Relaxed point defects in Bi2Se3 (Pnma)

Each is one defect in a periodic cell, named by the atoms that it adds and removes. Nearby atoms may have rearranged, and its site needn't be the most stable one. Unless it was free, the lattice is the bulk crystal's, which may come from another functional.

Ge in place of one Bi atom (Bi23GeSe36, charge +1), relaxed in r2SCAN+rVV10:
60
Lattice="0 0 11.5408 11.9632 0 0 0 12.3618 0" pbc="T T T"
Bi 7.86 3.042 0.365
Bi 7.802 7.172 0.411
Bi 7.883 11.261 0.545
Se 1.517 3.057 0.578
Se 1.471 7.125 0.593
Se 1.491 11.21 0.631
Se 5.122 2.63 1.054
Se 5.281 7.248 1.522
Se 5.366 11.312 1.628
Bi 0.132 5.075 1.921
Bi 0.117 9.21 1.934
Bi 0.217 0.987 1.97
Se 8.399 5.072 2.234
Se 8.566 1.051 2.289
Se 8.547 9.216 2.352
Se 2.593 0.998 3.512
Se 2.534 5.103 3.499
Se 2.543 9.215 3.496
Bi 6.126 1.014 3.784
Bi 6.089 9.334 3.771
Bi 6.032 5.251 3.893
Se 11.31 3.041 4.232
Se 11.311 11.301 4.22
Se 11.293 7.173 4.265
Se 7.485 3.177 5.057
Se 7.419 7.189 5.176
Se 7.457 11.387 5.163
Bi 1.835 3.046 5.337
Bi 1.831 7.165 5.329
Bi 1.847 11.278 5.306
Bi 10.139 1.004 6.195
Bi 10.107 5.155 6.188
Bi 10.133 9.247 6.199
Se 4.531 1.068 6.371
Se 4.446 5.177 6.425
Se 4.406 9.339 6.466
Se 0.648 0.997 7.333
Se 0.633 5.127 7.338
Se 0.649 9.243 7.329
Bi 5.994 3.15 7.554
Bi 5.838 11.355 7.727
Bi 5.737 7.269 7.834
Se 9.385 3.072 8.005
Se 9.357 7.196 8.026
Se 9.395 11.303 8.031
Se 3.53 3.065 9.211
Se 3.353 7.291 9.325
Bi 11.748 7.197 9.542
Bi 11.772 3.082 9.571
Bi 11.758 11.326 9.591
Se 3.575 11.808 9.655
Se 6.92 1.078 9.754
Se 6.616 5.188 10.01
Se 6.615 9.314 10.029
Ge 4.7 1.411 10.491
Se 10.392 5.138 10.927
Se 10.397 9.275 10.937
Se 10.457 1.042 10.959
Bi 4.091 5.191 11.083
Bi 4.178 9.378 11.261

Ge in place of one Bi atom (Bi23GeSe36, charge +3), loosely relaxed in r2SCAN+rVV10:
60
Lattice="0 0 11.5408 11.9632 0 0 0 12.3618 0" pbc="T T T"
Bi 7.823 3.199 0.446
Bi 7.888 7.312 0.408
Bi 7.839 11.455 0.472
Se 1.508 2.92 0.631
Se 1.526 7.056 0.649
Se 11.436 12.125 1.417
Se 5.333 3.23 1.547
Se 5.413 7.313 1.566
Se 5.356 11.42 1.58
Bi 0.096 5.044 1.867
Se 8.647 5.23 2.248
Bi 0.016 8.957 2.189
Se 8.514 1.168 2.295
Se 8.653 9.358 2.264
Ge 0.736 1.528 2.367
Se 2.575 5.021 3.426
Se 2.54 9.209 3.371
Se 2.684 0.863 3.49
Bi 6.163 1.156 3.773
Bi 6.235 5.252 3.796
Bi 6.24 9.368 3.801
Se 11.464 2.8 4.025
Se 11.343 7.046 4.195
Se 11.337 11.173 4.184
Se 7.506 3.199 5.212
Bi 1.972 7.054 5.218
Se 7.507 7.325 5.207
Se 7.448 11.492 5.239
Bi 1.982 3.047 5.387
Bi 1.861 11.111 5.36
Bi 10.075 0.882 6.122
Bi 10.085 9.089 6.129
Se 4.468 5.185 6.338
Se 4.424 9.3 6.295
Se 4.388 1.111 6.393
Bi 10.02 5.036 6.352
Se 0.648 0.92 7.206
Se 0.677 5.004 7.178
Se 0.657 9.132 7.201
Bi 5.774 3.126 7.731
Bi 5.754 7.26 7.745
Bi 5.642 11.377 7.728
Se 9.441 11.211 7.97
Se 9.462 2.896 8.101
Se 9.474 7.086 8.075
Se 3.368 3.195 9.308
Se 3.358 7.317 9.273
Bi 11.866 11.182 9.251
Bi 11.944 3.018 9.444
Se 3.256 11.399 9.394
Bi 0.006 7.141 9.656
Se 6.656 1.089 9.94
Se 6.657 5.267 9.95
Se 6.635 9.359 9.964
Se 10.542 5.045 10.83
Se 10.601 0.854 10.879
Se 10.634 9.21 10.879
Bi 4.196 1.138 11.101
Bi 4.187 5.27 11.109
Bi 4.183 9.322 11.13

Ge in place of one Bi atom (Bi23GeSe36, charge +2, atomic moments summing to 0.7 μB), loosely relaxed in r2SCAN+rVV10:
60
Lattice="0 0 11.5408 11.9632 0 0 0 12.3618 0" pbc="T T T"
Bi 7.859 3.154 0.429
Bi 7.885 7.275 0.417
Bi 7.9 11.412 0.451
Se 1.499 2.951 0.653
Se 1.524 7.13 0.651
Se 11.797 11.959 1.093
Se 5.371 3.176 1.556
Se 5.403 7.287 1.572
Se 5.404 11.388 1.554
Bi 0.111 5.095 1.877
Bi 0.01 9.123 2.155
Se 8.6 1.1 2.27
Ge 0.747 1.411 2.289
Se 8.627 5.2 2.254
Se 8.645 9.335 2.27
Se 2.596 5.054 3.431
Se 2.522 9.25 3.411
Se 2.691 0.832 3.466
Bi 6.233 1.123 3.753
Bi 6.222 5.221 3.808
Bi 6.227 9.349 3.801
Se 11.459 2.697 3.921
Se 11.334 7.121 4.213
Se 11.284 11.184 4.367
Se 7.509 3.169 5.204
Bi 1.938 7.071 5.232
Se 7.502 7.3 5.204
Bi 1.951 3.036 5.314
Se 7.455 11.442 5.257
Bi 1.835 11.134 5.408
Bi 10.065 0.878 6.159
Bi 10.108 9.174 6.152
Bi 10.012 5.132 6.27
Se 4.442 9.267 6.326
Se 4.416 1.099 6.376
Se 4.479 5.172 6.36
Se 0.664 5.02 7.109
Se 0.634 0.977 7.243
Se 0.656 9.165 7.299
Bi 5.636 11.36 7.75
Bi 5.766 3.109 7.758
Bi 5.78 7.235 7.769
Se 9.396 11.239 8.023
Se 9.436 3.005 8.054
Se 9.461 7.084 8.087
Se 3.372 3.173 9.316
Se 3.376 7.272 9.291
Bi 11.827 11.273 9.297
Bi 11.856 3.073 9.425
Se 3.248 11.38 9.41
Bi 11.936 7.155 9.656
Se 6.624 1.063 9.972
Se 6.653 5.227 9.994
Se 6.618 9.341 9.982
Se 10.476 1.029 10.761
Se 10.514 5.098 10.901
Se 10.592 9.22 10.871
Bi 4.162 1.125 11.133
Bi 4.17 5.238 11.132
Bi 4.165 9.288 11.146

Ge in place of one Bi atom (Bi47GeSe72, charge -1), relaxed in r2SCAN+rVV10:
120
Lattice="-11.9632 0 11.5408 11.9632 0 11.5408 0 12.3618 11.5408" pbc="T T T"
Ge 0.407 1.042 1.945
Se 2.566 1.031 3.463
Se -0.656 3.089 4.247
Bi 1.85 3.074 5.307
Bi -1.861 1.03 6.184
Se 4.476 1.027 6.39
Se 0.63 1.031 7.307
Se 0.642 5.155 7.319
Se -2.586 3.09 8.034
Se 3.39 3.093 9.271
Bi -0.185 3.087 9.555
Bi -0.186 7.216 9.553
Se -5.338 1.032 10.007
Se 6.61 1.033 10.01
Se -5.358 5.148 10.017
Se -1.505 1.027 10.936
Se -1.504 5.155 10.935
Se -1.5 9.291 10.95
Bi -7.846 1.027 11.111
Bi 4.107 1.027 11.112
Bi 4.105 5.157 11.112
Bi -4.123 3.095 11.975
Bi 7.847 3.081 11.984
Bi -4.126 7.214 11.972
Se 1.494 3.1 12.152
Se 1.49 7.245 12.153
Se 1.509 11.422 12.172
Se -6.625 3.089 13.079
Se 5.334 3.094 13.074
Se 5.337 7.211 13.08
Bi 0.171 1.038 13.526
Bi 0.176 5.18 13.517
Bi 0.185 9.359 13.517
Se -3.407 1.032 13.818
Se 8.564 1.032 13.827
Se -3.399 5.153 13.816
Se 8.561 5.152 13.815
Se -3.402 9.273 13.814
Se 2.581 1.032 15.044
Se -9.371 5.142 15.039
Se 2.581 5.156 15.044
Se 2.592 9.283 15.038
Bi -5.829 1.038 15.336
Bi 6.156 1.038 15.306
Bi -5.81 5.162 15.34
Bi 6.152 5.159 15.335
Bi -5.81 9.279 15.334
Bi 6.154 9.276 15.34
Se -0.641 3.094 15.77
Se -0.64 7.221 15.767
Se -0.656 11.331 15.794
Se -4.49 3.091 16.699
Se 7.476 3.092 16.696
Se -4.481 7.217 16.702
Se 7.483 7.213 16.702
Se -4.486 11.338 16.695
Bi 1.851 11.351 16.85
Bi 1.851 3.094 16.881
Bi -10.113 7.209 16.883
Bi 1.852 7.216 16.881
Bi 10.128 5.116 17.708
Bi -1.836 9.306 17.712
Bi -1.867 1.029 17.761
Bi -1.864 5.161 17.757
Se 4.473 1.027 17.934
Se 4.477 5.145 17.928
Se -7.484 5.156 17.931
Se -7.485 9.272 17.927
Se 4.481 9.262 17.931
Se 0.637 1.031 18.85
Se 0.639 5.154 18.845
Se 0.642 9.268 18.861
Bi -6.159 3.087 19.293
Bi 5.801 3.08 19.295
Bi -6.156 7.208 19.3
Bi 5.806 7.202 19.3
Bi -6.16 11.329 19.294
Bi 5.807 11.323 19.294
Se -2.586 3.093 19.586
Se -2.586 7.21 19.581
Se 9.378 7.211 19.579
Se -2.586 11.333 19.576
Se 3.394 3.088 20.81
Se -8.572 7.221 20.813
Se 3.39 7.203 20.813
Se -8.568 11.333 20.81
Se 3.391 11.329 20.811
Bi -0.187 7.193 21.095
Bi -0.184 11.324 21.097
Bi -0.19 3.041 21.157
Se 6.611 9.269 21.549
Se -5.354 5.157 21.55
Se -5.356 9.279 21.557
Se -1.509 1.027 22.522
Se -1.5 5.126 22.491
Se -1.504 9.262 22.475
Bi 4.094 5.133 22.66
Bi -7.867 9.285 22.66
Bi 4.108 9.261 22.652
Bi -4.127 7.215 23.513
Bi -4.118 11.335 23.515
Bi 7.85 11.351 23.525
Se 1.51 3.016 23.709
Se 1.49 7.188 23.694
Se 1.495 11.332 23.693
Se 5.337 7.21 24.62
Se -6.622 11.332 24.619
Se 5.336 11.328 24.615
Bi 0.185 5.08 25.059
Bi 0.176 9.258 25.059
Se -3.398 9.271 25.357
Se 2.581 9.269 26.586
Se -0.64 7.202 27.306
Se -0.639 11.33 27.31
Se -4.488 11.339 28.24
Bi 1.853 11.332 28.423
Bi -1.863 9.262 29.298
Se 0.641 9.27 30.386
Se -2.585 11.328 31.128
Bi -0.189 11.37 32.7

Ge in place of one Bi atom (Bi47GeSe72, atomic moments summing to 0.7 μB), relaxed in r2SCAN+rVV10:
120
Lattice="-11.9632 0 11.5408 11.9632 0 11.5408 0 12.3618 11.5408" pbc="T T T"
Ge 0.589 1.028 1.843
Se 2.54 1.026 3.477
Se -0.66 3.059 4.209
Bi 1.818 3.093 5.335
Bi -1.877 1.029 6.183
Se 4.449 1.029 6.358
Se 0.618 1.028 7.299
Se 0.636 5.142 7.293
Se -2.587 3.088 8.029
Se 3.377 3.087 9.272
Bi -0.184 3.082 9.555
Bi -0.177 7.21 9.563
Se -5.316 1.031 9.991
Se 6.608 1.031 10.006
Se -5.336 5.155 10.009
Se -1.503 1.025 10.933
Se -1.501 5.148 10.933
Se -1.487 9.279 10.945
Bi -7.81 1.027 11.101
Bi 4.107 1.024 11.113
Se 10.519 1.015 11.097
Bi 4.109 5.149 11.109
Bi -4.113 3.099 11.976
Bi 7.84 3.076 11.989
Bi -4.121 7.221 11.975
Se 1.495 3.094 12.147
Se 1.492 7.242 12.157
Se 1.528 11.416 12.176
Se -6.613 3.086 13.084
Se 5.33 3.091 13.079
Se 5.344 7.202 13.083
Bi 0.173 1.036 13.525
Bi 0.178 5.169 13.513
Bi 0.168 9.327 13.547
Se -3.38 1.03 13.813
Se 8.542 1.03 13.839
Se 8.567 5.141 13.82
Se -3.39 5.157 13.813
Se -3.397 9.276 13.819
Se 2.582 1.029 15.042
Se -9.38 5.145 15.046
Se 2.582 5.151 15.042
Se 2.579 9.274 15.045
Bi -5.783 1.033 15.33
Bi 6.138 1.035 15.307
Bi -5.796 5.159 15.338
Bi 6.153 5.157 15.342
Bi -5.812 9.276 15.337
Bi 6.168 9.275 15.338
Se -0.637 3.094 15.775
Se -0.64 7.217 15.765
Se -0.662 11.356 15.75
Se -4.475 3.093 16.71
Se 7.466 3.085 16.705
Se -4.477 7.216 16.702
Se 7.487 7.211 16.703
Se -4.498 11.338 16.703
Bi 1.859 3.089 16.877
Bi -10.104 7.213 16.876
Bi 1.86 7.207 16.88
Bi 1.817 11.325 16.876
Bi -1.858 1.024 17.745
Bi 10.112 5.107 17.697
Bi -1.854 9.307 17.702
Bi -1.86 5.156 17.766
Se 4.459 1.026 17.948
Se 4.473 5.148 17.927
Se -7.489 5.155 17.921
Se -7.488 9.266 17.926
Se 4.475 9.26 17.921
Se 0.632 9.275 18.837
Se 0.637 1.026 18.853
Se 0.639 5.144 18.86
Bi -6.186 3.08 19.289
Bi 5.795 3.079 19.29
Bi -6.155 7.198 19.295
Bi 5.808 7.207 19.295
Bi -6.165 11.328 19.287
Bi 5.777 11.329 19.286
Se -2.583 3.069 19.602
Se -2.576 7.218 19.576
Se 9.39 7.194 19.575
Se -2.588 11.329 19.571
Se 3.385 3.096 20.827
Se -8.569 7.215 20.812
Se 3.394 7.207 20.812
Se -8.574 11.325 20.826
Se 3.378 11.331 20.81
Bi -0.197 3.042 21.132
Bi -0.179 7.191 21.104
Bi -0.185 11.324 21.096
Se -5.353 5.144 21.541
Se -5.334 9.27 21.55
Se 6.614 9.28 21.537
Se -1.486 5.13 22.492
Se -1.5 9.262 22.473
Bi 4.116 9.267 22.647
Bi 4.13 5.157 22.656
Bi -7.831 9.26 22.655
Bi -4.12 7.204 23.516
Bi -4.108 11.329 23.514
Bi 7.842 11.35 23.53
Se 1.526 3.004 23.72
Se 1.492 7.182 23.699
Se 1.495 11.333 23.687
Se 5.344 7.215 24.622
Se -6.609 11.331 24.621
Se 5.332 11.326 24.619
Bi 0.171 5.105 25.095
Bi 0.177 9.264 25.052
Se -3.389 9.264 25.353
Se 2.583 9.27 26.58
Se -0.639 7.2 27.301
Se -0.634 11.323 27.317
Se -4.472 11.33 28.253
Bi 1.864 11.328 28.417
Bi -1.857 9.26 29.313
Se 0.643 9.271 30.398
Se -2.58 11.343 31.143
Bi -0.188 11.354 32.675
